Relaxed structures from a DFT study of these cases:
- an O vacancy with added N near the interface of amorphous Al2O3 on amorphous InGa3Zn2O8
- an O vacancy near the interface of amorphous Al2O3 on amorphous InGa3Zn2O8

They can include metastable forms and reference structures, such as a clean host or a free molecule. Learned potentials proposed many of the starting structures, and made any amorphous part.

A periodic cell (Al52Ga30In10NO157Zn20, charge +3, net moment 2 μB), relaxed in HSE06:
270
Lattice="11 0 0 0 11 0 0 0 25.3497" pbc="T T T"
Ga 8.296 3.959 0.247
O 7.867 9.379 0.202
In 2.553 3.85 0.339
O 0.297 9.906 0.291
O 5.52 7.114 0.387
Zn 7.467 0.303 0.605
Zn 3.645 0.656 0.671
Ga 5.535 5.225 0.899
Ga 9.584 9.103 0.924
Ga 3.413 7.275 0.979
O 3.676 5.412 1.115
O 8.896 5.526 1.076
O 5.907 3.227 1.151
In 10.951 6.195 1.228
O 1.509 7.706 1.19
O 3.038 2.302 1.646
O 8.982 2.89 1.596
Zn 10.928 2.906 1.645
O 0.375 1.031 1.733
O 3.293 10.126 1.766
Zn 1.459 9.658 1.897
O 8.989 10.553 2.127
O 6.276 0.385 2.157
O 9.856 7.798 2.324
O 0.668 4.519 2.359
Ga 6.056 2.128 2.589
O 5.984 5.559 2.727
Zn 8.272 6.418 2.73
O 3.961 7.782 2.711
O 7.207 8.032 2.951
Ga 10.303 0.402 3.095
Zn 8.681 3.667 3.292
Ga 2.827 2.041 3.427
Ga 5.619 7.311 3.358
In 7.292 10.026 3.405
Ga 3.873 9.938 3.469
O 0.365 9.848 3.582
O 4.656 2.585 3.823
Zn 4.76 4.617 3.856
O 0.938 6.766 3.919
O 7.256 2.453 3.958
Ga 10.682 8.097 3.956
Ga 1.242 4.862 4.065
O 2.885 0.399 4.162
Zn 2.796 7.164 4.238
O 9.971 1.82 4.272
O 8.669 5.261 4.288
O 5.447 9.756 4.376
O 1.749 2.988 4.534
O 3.099 5.243 4.66
O 2.99 8.927 4.983
O 8.545 10.667 4.969
Zn 1.604 10.323 5.078
Ga 8.281 1.513 5.219
O 5.2 7.222 5.171
Ga 5.47 2.485 5.53
O 5.89 4.293 5.603
O 9.993 8.024 5.633
Zn 10.69 2.911 5.788
O 0.496 4.709 5.806
Ga 4.639 8.849 5.95
O 6.627 1.217 6.183
In 7.795 4.985 6.184
Zn 4.806 5.852 6.415
O 8.739 2.874 6.499
In 2.418 3.875 6.47
Zn 10.684 6.322 6.562
O 4.019 2.451 6.704
In 9.013 9.536 6.678
O 0.595 10.3 6.679
O 4.52 10.429 6.985
O 7.015 9.14 7.247
O 0.9 2.463 7.382
Ga 6.291 10.82 7.38
O 9.121 5.756 7.505
O 1.208 7.062 7.526
Zn 1.535 0.644 7.631
O 3.595 5.079 7.729
O 6.272 5.992 7.718
O 4.188 8.018 7.753
Ga 0.795 8.78 7.763
O 8.708 0.24 8.089
Ga 4.382 1.889 8.403
In 7.942 2.215 8.441
O 10.043 8.895 8.468
Zn 2.821 6.715 8.556
Ga 3.818 9.748 8.632
O 6.047 1.139 8.731
O 3.068 0.71 8.841
In 6.119 7.804 8.809
O 2.02 9.407 8.94
Ga 5.383 4.804 8.965
Ga 0.23 2.679 9.113
O 7.043 3.95 9.132
Zn 8.704 5.082 9.237
O 9.548 3.192 9.568
O 4.374 3.258 9.64
O 0.139 0.853 9.672
O 5.386 9.652 9.657
O 1.434 3.901 9.772
Ga 9.495 10.926 9.77
Ga 9.447 7.919 9.883
O 4.841 6.252 10.029
O 7.704 7.401 10.111
Zn 1.783 10.955 10.272
O 9.984 6.257 10.449
Zn 6.209 0.213 10.545
O 8.158 0.957 10.644
Ga 2.887 3.199 10.691
O 2.166 6.776 10.732
O 9.798 9.466 10.991
In 0.649 5.303 11.2
O 2.818 9.792 11.37
O 2.33 1.634 11.466
Ga 3.899 6.12 11.582
In 9.071 2.587 11.695
Zn 8.045 6.42 11.802
Ga 2.137 8.256 11.923
O 3.079 4.475 12.026
O 5.271 0.853 12.148
O 10.996 3.436 12.134
O 8.309 4.584 12.187
Zn 3.534 0.152 12.504
N 5.613 5.272 12.578
Ga 1.006 1.587 12.797
Ga 9.88 9.127 12.822
O 3.561 7.44 12.88
O 10.213 1.114 12.976
O 8.321 8.027 13.001
O 0.581 8.288 13.009
O 5.611 4.24 13.273
O 0.606 5.671 13.305
O 7.743 2.362 13.509
O 1.882 0.108 13.585
Ga 6.33 1.205 13.559
Zn 3.466 3.842 13.777
Al 0.249 4.063 13.869
Al 8.051 4.117 13.852
O 1.575 2.844 14.035
Al 0.631 7.066 14.344
Ga 7.189 8.731 14.28
O 6.722 10.493 14.273
O 9.729 9.946 14.464
O 9.657 3.983 14.588
Al 3.764 7.514 14.673
Ga 9.723 0.842 14.755
O 7.516 5.559 14.785
O 5.758 7.663 14.999
O 4.16 5.749 15.055
O 3.4 9.281 15.116
Al 2.067 10.521 15.208
O 5.549 1.55 15.264
O 2.093 6.892 15.256
O 10.24 7.338 15.391
Al 5.857 5.768 15.552
O 3.308 3.49 15.689
Al 8.654 6.575 15.848
O 10.752 1.954 15.921
Al 1.602 2.537 15.91
O 0.886 4.349 15.854
Al 6.56 0.23 16.028
O 8.38 0.46 16.004
Al 2.572 5.265 15.953
O 8.088 8.348 15.98
Al 10.012 9.041 16.047
O 2.44 0.986 16.115
O 0.726 9.702 16.059
Al 4.783 2.744 16.369
Al 10.032 3.714 16.374
O 5.873 4.149 16.488
O 5.736 9.832 16.673
O 8.327 3.047 16.756
Al 4.073 9.369 16.763
O 9.149 5.284 16.924
Al 6.34 8.148 16.922
O 6.85 6.374 17.064
O 4.331 7.693 17.207
Al 7.457 4.492 17.278
Al 8.352 1.481 17.434
O 6.696 1.073 17.727
O 2.712 5.387 17.686
O 2.938 10.187 17.691
O 1.673 2.627 17.838
Al 1.206 9.626 17.811
O 4.321 1.963 17.897
Al 2.726 0.999 18.086
O 10.259 9.146 18.051
O 10.437 3.515 18.193
O 1.522 7.948 18.236
Al 3.054 7.04 18.302
Al 1.375 4.375 18.447
O 0.916 0.248 18.509
O 9.484 0.952 18.598
Al 0.058 1.878 18.594
O 0.272 5.732 18.613
O 6.907 8.427 18.557
Al 9.61 5.076 18.942
Al 5.622 1.612 19.042
O 7.653 4.802 19.012
Al 7.396 6.765 19.006
Al 10.891 7.418 18.999
O 9.135 6.88 19.061
Al 9.604 10.329 19.344
O 4.699 9.168 19.749
Al 6.407 9.655 19.795
O 3.018 0.704 19.909
O 3.571 6.74 19.939
O 6.256 2.867 20.133
O 1.998 4.231 20.149
O 6.083 6.364 20.118
O 8.125 10.061 20.181
O 5.979 0.424 20.275
O 0.541 1.921 20.284
Al 1.211 0.18 20.424
Al 6.273 4.631 20.543
O 1.974 9.511 20.497
O 9.889 4.726 20.667
O 0.237 7.402 20.735
Al 3.625 10.166 20.734
O 10.571 10.404 20.766
Al 3.057 5.424 20.939
Al 4.992 7.647 20.881
Al 1.41 2.987 21.291
O 4.507 4.486 21.371
O 6.463 8.694 21.397
Al 6.798 1.65 21.493
Al 0.152 5.763 21.581
Al 1.741 8.084 21.586
O 3.604 8.405 21.939
Al 7.837 9.643 21.894
O 8.433 2.373 21.955
O 7.315 4.871 22.016
O 1.911 6.225 22.011
Al 8.983 4.215 22.108
O 1.199 0.351 22.241
O 2.768 2.458 22.321
O 0.487 3.967 22.398
O 4.053 10.952 22.406
Al 4.281 3.28 22.625
Al 10.784 10.223 22.562
O 7.122 0.12 22.659
O 9.259 9.087 22.744
O 5.75 2.343 22.788
O 9.883 5.949 22.85
O 5.176 6.651 22.823
Al 2.631 0.807 23.03
O 0.886 8.812 23.064
Al 6.638 5.847 23.331
Al 5.494 10.868 23.448
Al 9.369 7.472 23.537
Al 4.274 8.003 23.504
Al 8.855 1.776 23.575
O 10.145 0.584 23.882
O 7.655 7.173 23.93
O 9.355 3.608 23.954
Al 0.117 4.003 24.08
O 5.503 9.196 24.062
O 4.195 3.5 24.375
O 2.956 7.987 24.643
O 2.214 0.544 24.687
Al 5.818 2.584 24.715
O 6.673 4.652 24.717
O 7.611 1.937 24.833
Al 1.119 8.393 24.797
O 5.23 0.857 24.892
O 0.986 5.182 25.016
O 10.336 7.712 25.002
Al 6.674 8.229 24.992
O 0.656 2.632 25.072
Al 0.516 0.763 25.231

A periodic cell (Al52Ga30In10NO157Zn20, charge +2, net moment 1 μB), relaxed in HSE06:
270
Lattice="11 0 0 0 11 0 0 0 25.3497" pbc="T T T"
O 7.876 9.352 0.204
Ga 8.352 3.963 0.277
O 0.303 9.9 0.291
In 2.566 3.859 0.375
Zn 7.511 0.281 0.624
O 5.591 7.153 0.589
Zn 3.631 0.642 0.668
Ga 5.549 5.216 0.934
Ga 9.595 9.083 0.925
Ga 3.449 7.302 0.995
O 3.693 5.432 1.117
O 8.964 5.513 1.113
O 5.853 3.175 1.165
In 0.001 6.192 1.238
O 1.528 7.71 1.192
O 9.005 2.861 1.598
O 0.374 1.008 1.739
O 3.018 2.277 1.656
Zn 10.954 2.889 1.653
O 3.297 10.098 1.754
Zn 1.455 9.665 1.908
O 6.279 0.345 2.148
O 8.991 10.537 2.126
O 0.74 4.492 2.339
O 9.879 7.791 2.324
Ga 6.042 2.085 2.599
O 5.989 5.507 2.768
Zn 8.315 6.394 2.764
O 3.96 7.782 2.75
Ga 10.298 0.385 3.109
O 7.246 7.987 3.051
Zn 8.698 3.611 3.312
Ga 2.821 2.007 3.439
Ga 5.63 7.272 3.355
In 7.289 9.998 3.416
Ga 3.868 9.882 3.464
O 0.368 9.836 3.595
O 4.649 2.539 3.843
O 7.261 2.411 3.946
Zn 4.765 4.574 3.894
O 0.943 6.736 3.9
Ga 10.698 8.079 3.964
O 2.876 0.354 4.146
Ga 1.254 4.828 4.072
O 9.966 1.814 4.275
O 8.682 5.21 4.299
Zn 2.8 7.132 4.273
O 5.441 9.734 4.38
O 1.748 2.956 4.548
O 3.098 5.211 4.677
O 2.982 8.9 5.006
O 8.565 10.643 4.96
Zn 1.61 10.303 5.105
Ga 8.269 1.481 5.226
O 5.181 7.189 5.175
Ga 5.445 2.437 5.557
O 5.878 4.243 5.627
O 10.001 8 5.636
Zn 10.673 2.896 5.82
O 0.493 4.687 5.807
Ga 4.642 8.822 5.958
O 6.611 1.163 6.162
In 7.781 4.947 6.191
Zn 4.791 5.832 6.437
O 8.726 2.837 6.502
In 2.408 3.856 6.5
Zn 10.678 6.295 6.586
O 4 2.423 6.729
In 9.011 9.508 6.679
O 0.583 10.279 6.692
O 4.519 10.399 6.99
O 7.011 9.11 7.236
O 0.902 2.454 7.404
Ga 6.288 10.792 7.399
O 9.109 5.717 7.494
O 1.218 7.05 7.507
Zn 1.501 0.622 7.672
O 6.271 5.961 7.714
O 3.583 5.065 7.751
O 4.188 7.988 7.772
Ga 0.777 8.755 7.781
O 8.695 0.215 8.072
Ga 4.37 1.877 8.434
In 7.958 2.196 8.464
O 10.022 8.886 8.486
Zn 2.802 6.695 8.599
Ga 3.815 9.723 8.638
O 6.046 1.134 8.724
O 3.072 0.675 8.849
In 6.127 7.776 8.806
O 2.013 9.381 8.949
Ga 5.41 4.782 8.988
O 7.07 3.938 9.149
Ga 0.269 2.676 9.157
Zn 8.743 5.077 9.269
O 0.155 0.821 9.648
O 9.571 3.168 9.551
O 5.409 9.642 9.638
O 4.394 3.246 9.667
Ga 9.503 10.895 9.747
O 1.494 3.891 9.791
Ga 9.442 7.883 9.918
O 4.903 6.237 10.053
O 7.701 7.345 10.124
O 10.108 6.237 10.263
Zn 1.794 10.942 10.289
Zn 6.224 0.202 10.537
O 8.165 0.951 10.607
O 2.224 6.758 10.73
Ga 2.931 3.222 10.768
O 9.78 9.45 10.988
In 0.668 5.316 11.184
O 2.854 9.779 11.357
O 2.333 1.634 11.467
Ga 4.016 6.107 11.644
In 9.056 2.602 11.682
Zn 7.664 6.386 11.855
Ga 2.168 8.238 11.906
O 5.274 0.846 12.128
O 10.991 3.435 12.06
O 3.18 4.484 12.093
O 8.386 4.614 12.13
Zn 3.533 0.162 12.493
O 5.792 5.556 12.551
Ga 0.998 1.588 12.79
Ga 9.857 9.113 12.816
O 10.197 1.114 12.943
O 3.587 7.458 12.893
O 8.276 8.044 12.984
O 0.583 8.288 12.978
N 5.898 4.45 13.317
O 0.553 5.665 13.287
Ga 6.325 1.205 13.544
O 7.752 2.332 13.478
O 1.874 0.093 13.551
Al 0.145 4.047 13.792
Zn 4.006 4.02 13.791
Al 7.889 4.171 13.769
O 1.399 2.819 14.062
Al 0.625 7.065 14.306
Ga 7.198 8.753 14.283
O 6.689 10.501 14.283
O 9.695 9.969 14.442
O 9.567 3.974 14.561
Ga 9.672 0.893 14.717
Al 3.761 7.543 14.689
O 7.584 5.673 14.798
O 5.762 7.704 15.016
O 4.179 5.786 15.059
O 3.383 9.309 15.117
O 2.087 6.885 15.218
Al 2.052 10.545 15.179
O 5.54 1.569 15.255
O 10.264 7.383 15.38
Al 5.898 5.806 15.503
O 3.299 3.505 15.587
Al 8.707 6.612 15.836
Al 1.55 2.555 15.856
O 0.844 4.359 15.896
Al 2.541 5.231 15.876
Al 6.538 0.25 16.025
O 8.35 0.483 15.991
O 10.68 1.95 15.967
O 8.098 8.37 15.997
Al 9.996 9.085 16.025
O 0.707 9.743 16.037
O 2.414 1.012 16.085
Al 4.761 2.782 16.327
Al 9.997 3.732 16.343
O 5.879 4.172 16.433
O 5.721 9.855 16.685
O 8.304 3.083 16.8
Al 4.054 9.406 16.763
O 9.141 5.321 16.94
Al 6.331 8.164 16.904
O 6.8 6.392 17.095
O 4.279 7.722 17.169
Al 7.434 4.538 17.275
Al 8.345 1.501 17.421
O 2.672 5.383 17.615
O 6.694 1.072 17.742
O 2.92 10.236 17.683
O 1.655 2.633 17.802
Al 1.184 9.669 17.774
O 4.319 2.011 17.864
Al 2.705 1.057 18.034
O 10.233 9.182 18.036
O 10.445 3.558 18.187
Al 2.982 7.034 18.202
O 1.49 7.999 18.217
Al 1.318 4.391 18.378
O 0.892 0.261 18.511
O 9.465 0.982 18.602
Al 0.042 1.902 18.565
O 0.261 5.785 18.617
O 6.872 8.448 18.556
Al 9.598 5.114 18.922
Al 5.612 1.662 19.024
O 7.625 4.841 19.019
Al 7.368 6.783 19
Al 10.865 7.466 18.993
O 9.11 6.919 19.071
Al 9.594 10.361 19.337
O 4.67 9.254 19.675
O 3.542 6.748 19.824
Al 6.401 9.713 19.76
O 2.994 0.812 19.864
O 6.255 2.889 20.141
O 1.982 4.237 20.091
O 6.053 6.396 20.138
O 8.105 10.114 20.179
O 5.892 0.452 20.269
O 0.517 1.94 20.264
Al 1.195 0.209 20.416
Al 6.263 4.659 20.563
O 9.876 4.754 20.647
O 2.057 9.579 20.559
Al 3.672 10.344 20.643
O 0.242 7.462 20.724
Al 4.918 7.734 20.674
O 10.58 10.387 20.75
Al 3.04 5.441 20.861
Al 1.411 3.004 21.257
O 4.489 4.527 21.348
O 6.411 8.709 21.343
Al 6.769 1.671 21.515
Al 0.138 5.797 21.544
Al 1.776 8.103 21.575
O 3.663 8.212 21.917
Al 7.799 9.634 21.881
O 8.427 2.366 21.967
O 7.325 4.87 22.032
O 1.892 6.215 21.951
Al 9.004 4.213 22.098
O 1.171 0.403 22.232
O 2.775 2.485 22.307
O 0.457 3.955 22.374
O 4.029 10.931 22.381
O 7.061 0.106 22.633
Al 4.271 3.349 22.646
Al 10.784 10.228 22.553
O 9.238 9.086 22.723
O 5.745 2.406 22.795
O 9.888 5.962 22.831
Al 2.62 0.827 23.018
O 0.908 8.831 23.057
O 5.135 6.419 23.23
Al 6.691 5.777 23.416
Al 5.46 10.797 23.445
Al 9.376 7.477 23.536
Al 4.289 7.888 23.503
Al 8.861 1.783 23.59
O 10.136 0.571 23.885
O 9.367 3.606 23.963
O 7.679 7.148 23.959
O 5.507 9.124 24.039
Al 0.141 3.985 24.069
O 4.187 3.485 24.403
O 2.208 0.533 24.672
Al 5.806 2.545 24.73
O 2.975 8.002 24.651
O 7.605 1.892 24.834
O 6.742 4.618 24.808
Al 1.142 8.401 24.796
O 5.195 0.823 24.857
O 1.005 5.168 25.004
O 10.36 7.71 24.991
Al 6.674 8.193 25.017
O 0.654 2.616 25.072
Al 0.515 0.752 25.231

A periodic cell (Al52Ga30In10NO157Zn20, charge +2, net moment 1 μB), relaxed in HSE06:
270
Lattice="11 0 0 0 11 0 0 0 25.3497" pbc="T T T"
Ga 8.352 3.902 0.246
O 7.853 9.342 0.209
O 0.312 9.879 0.282
In 2.589 3.857 0.371
Zn 7.418 0.263 0.582
O 5.611 7.151 0.629
Zn 3.648 0.617 0.677
Ga 9.592 9.077 0.896
Ga 5.573 5.223 0.965
Ga 3.47 7.294 1.023
O 3.714 5.421 1.134
O 8.956 5.462 1.083
O 5.874 3.177 1.182
In 10.982 6.177 1.196
O 1.534 7.683 1.197
O 9.052 2.794 1.54
Zn 10.998 2.869 1.604
O 0.407 0.987 1.721
O 3.041 2.265 1.657
O 3.324 10.056 1.755
Zn 1.474 9.637 1.887
O 8.996 10.507 2.113
O 6.282 0.355 2.184
O 0.724 4.489 2.311
O 9.867 7.77 2.287
Ga 6.051 2.101 2.623
Zn 8.292 6.355 2.705
O 6 5.514 2.818
O 3.97 7.753 2.807
Ga 10.309 0.363 3.062
O 7.274 7.935 3.145
Zn 8.785 3.531 3.246
Ga 2.839 1.992 3.437
In 7.301 9.963 3.386
Ga 5.637 7.273 3.481
Ga 3.885 9.823 3.471
O 0.38 9.822 3.566
O 4.656 2.568 3.864
Zn 4.747 4.601 3.919
O 0.925 6.749 3.937
Ga 10.672 8.082 3.924
O 7.276 2.452 3.965
Ga 1.21 4.836 4.036
O 2.936 0.333 4.139
O 9.945 1.781 4.231
O 8.793 5.152 4.196
Zn 2.789 7.113 4.336
O 5.463 9.619 4.374
O 1.704 2.91 4.521
O 3.045 5.174 4.613
O 8.543 10.624 4.942
O 2.996 8.881 5.065
Zn 1.628 10.302 5.062
Ga 8.258 1.449 5.218
O 5.164 7.118 5.308
Ga 5.465 2.456 5.567
O 9.944 8.007 5.589
Zn 10.762 2.791 5.726
O 5.937 4.265 5.687
O 0.424 4.663 5.753
In 7.921 4.798 6.03
Ga 4.672 8.8 6.014
O 6.595 1.139 6.134
In 2.378 3.864 6.431
O 8.759 2.79 6.502
Zn 10.631 6.302 6.484
Zn 4.878 5.742 6.64
In 8.925 9.472 6.643
O 0.546 10.37 6.603
O 4.021 2.48 6.725
O 4.528 10.393 7.01
O 6.943 9.086 7.235
O 0.949 2.422 7.338
O 9.034 5.741 7.415
Ga 6.298 10.817 7.441
O 1.062 7.142 7.486
Zn 1.608 0.595 7.639
O 3.364 5.141 7.66
Ga 0.729 8.871 7.692
O 4.164 8.005 7.928
O 8.619 0.193 8.038
O 6.157 5.924 8.066
Ga 4.418 1.99 8.435
Zn 2.678 6.751 8.415
In 8.02 2.2 8.502
O 10.002 8.981 8.467
O 6.074 1.214 8.72
Ga 3.826 9.78 8.678
O 1.979 9.568 8.806
O 3.137 0.782 8.88
In 6.131 7.827 8.916
Ga 0.328 2.676 9.073
Zn 8.839 5.089 9.204
O 7.251 3.898 9.417
O 9.668 3.206 9.514
Ga 5.673 4.793 9.451
O 0.166 0.84 9.582
O 5.45 9.719 9.64
O 4.442 3.352 9.692
Ga 9.536 10.887 9.681
O 1.493 3.913 9.759
Ga 9.503 7.942 9.896
O 7.773 7.43 10.127
Zn 1.803 0.037 10.275
O 10.086 6.268 10.335
O 8.231 0.997 10.547
Zn 6.293 0.256 10.555
O 5.233 6.154 10.634
Ga 2.927 3.259 10.722
O 2.169 6.859 10.711
O 9.843 9.487 10.971
In 0.682 5.318 11.217
O 2.836 9.79 11.271
O 2.374 1.678 11.466
Ga 3.753 6.217 11.632
In 9.135 2.621 11.654
Zn 8.026 6.431 11.826
O 3.04 4.557 12.04
Ga 2.074 8.342 11.962
O 5.34 0.745 12.141
O 0.011 3.516 12.125
O 8.308 4.582 12.158
Zn 3.601 0.106 12.464
O 10.278 1.116 12.839
Ga 1.048 1.573 12.797
Ga 9.821 9.197 12.812
O 3.48 7.516 12.926
O 8.265 8.087 12.952
O 0.534 8.35 13.03
O 0.573 5.739 13.324
O 5.307 3.217 13.356
O 1.946 0.088 13.524
Ga 6.25 1.353 13.604
O 7.967 2.158 13.6
Zn 3.436 3.725 13.766
Al 7.992 4.135 13.847
N 6.089 4.196 13.792
Al 0.223 4.11 13.878
O 1.556 2.858 14.014
Ga 7.122 8.761 14.257
O 6.653 10.519 14.287
Al 0.575 7.128 14.388
O 9.627 10.076 14.39
Ga 9.464 1.035 14.584
O 9.617 3.999 14.561
Al 3.712 7.525 14.734
O 7.63 5.704 14.787
O 4.039 5.716 14.916
O 5.706 7.597 14.936
Al 5.814 5.58 15.122
O 3.349 9.307 15.122
Al 2.022 10.541 15.171
O 2.031 6.934 15.313
O 5.555 1.54 15.378
O 10.181 7.452 15.415
O 3.242 3.485 15.736
O 10.658 2 15.843
O 0.835 4.367 15.801
Al 1.531 2.55 15.889
Al 2.523 5.245 15.892
Al 8.616 6.662 15.938
Al 6.544 0.189 16.041
O 8.358 0.446 16.043
O 8.019 8.442 15.96
Al 9.893 9.189 15.985
O 0.652 9.759 16.005
O 2.369 0.999 16.089
Al 9.969 3.728 16.346
Al 4.757 2.799 16.376
O 5.816 4.243 16.481
O 5.684 9.801 16.664
O 8.251 3.089 16.775
Al 4.019 9.398 16.766
O 9.168 5.308 16.946
Al 6.281 8.104 16.885
O 6.966 6.438 17.134
O 4.242 7.693 17.129
Al 7.402 4.589 17.257
Al 8.308 1.508 17.436
O 2.628 5.384 17.628
Al 1.119 9.673 17.744
O 2.877 10.224 17.683
O 6.691 1 17.807
O 1.619 2.627 17.814
O 4.303 1.999 17.901
Al 2.685 1.044 18.039
O 10.196 9.216 18.03
O 10.433 3.549 18.176
Al 2.942 7.037 18.192
O 1.454 8.011 18.221
Al 1.318 4.382 18.423
O 0.868 0.26 18.521
O 6.837 8.46 18.547
O 9.447 1.014 18.619
Al 0.023 1.905 18.603
O 0.26 5.77 18.659
Al 9.581 5.107 18.914
Al 5.599 1.643 19.045
O 7.622 4.823 19.025
Al 7.372 6.804 18.982
Al 10.853 7.464 19.003
O 9.113 6.921 19.084
Al 9.579 10.38 19.333
O 4.652 9.257 19.661
Al 6.387 9.722 19.743
O 3.536 6.745 19.804
O 2.969 0.811 19.874
O 2.012 4.212 20.101
O 6.058 6.396 20.128
O 6.255 2.872 20.153
O 8.087 10.137 20.177
O 5.84 0.439 20.311
O 0.51 1.935 20.289
Al 1.19 0.193 20.423
Al 6.29 4.655 20.536
O 9.873 4.734 20.642
Al 4.916 7.735 20.643
O 2.068 9.578 20.588
Al 3.681 10.357 20.643
O 0.236 7.462 20.735
O 10.57 10.38 20.75
Al 3.056 5.44 20.858
Al 1.433 2.987 21.265
O 6.4 8.712 21.332
O 4.503 4.529 21.355
Al 6.762 1.66 21.52
Al 0.138 5.783 21.53
Al 1.781 8.089 21.573
O 1.893 6.204 21.939
O 3.674 8.168 21.914
Al 7.793 9.627 21.869
O 8.423 2.347 21.961
O 7.328 4.857 22.029
Al 9.003 4.194 22.089
O 1.163 0.393 22.246
O 2.789 2.466 22.316
O 0.478 3.952 22.363
O 4.029 10.913 22.397
Al 10.782 10.205 22.548
O 7.071 0.095 22.648
Al 4.28 3.342 22.643
O 9.232 9.069 22.715
O 5.743 2.387 22.808
O 9.892 5.941 22.826
Al 2.62 0.809 23.021
O 0.914 8.814 23.059
O 5.132 6.389 23.298
Al 6.693 5.752 23.418
Al 5.466 10.78 23.448
Al 9.375 7.458 23.518
Al 4.287 7.865 23.504
Al 8.863 1.757 23.577
O 10.133 0.546 23.888
O 9.385 3.578 23.943
O 7.682 7.127 23.958
O 5.504 9.105 24.038
Al 0.156 3.966 24.051
O 4.192 3.461 24.407
O 2.231 0.503 24.679
Al 5.813 2.55 24.732
O 2.986 7.988 24.668
O 7.61 1.903 24.828
O 6.739 4.591 24.808
Al 1.155 8.38 24.791
O 5.244 0.796 24.887
O 0.685 2.592 25.043
O 1.017 5.147 24.993
O 10.359 7.695 24.976
Al 6.668 8.168 25.006
Al 0.529 0.727 25.211
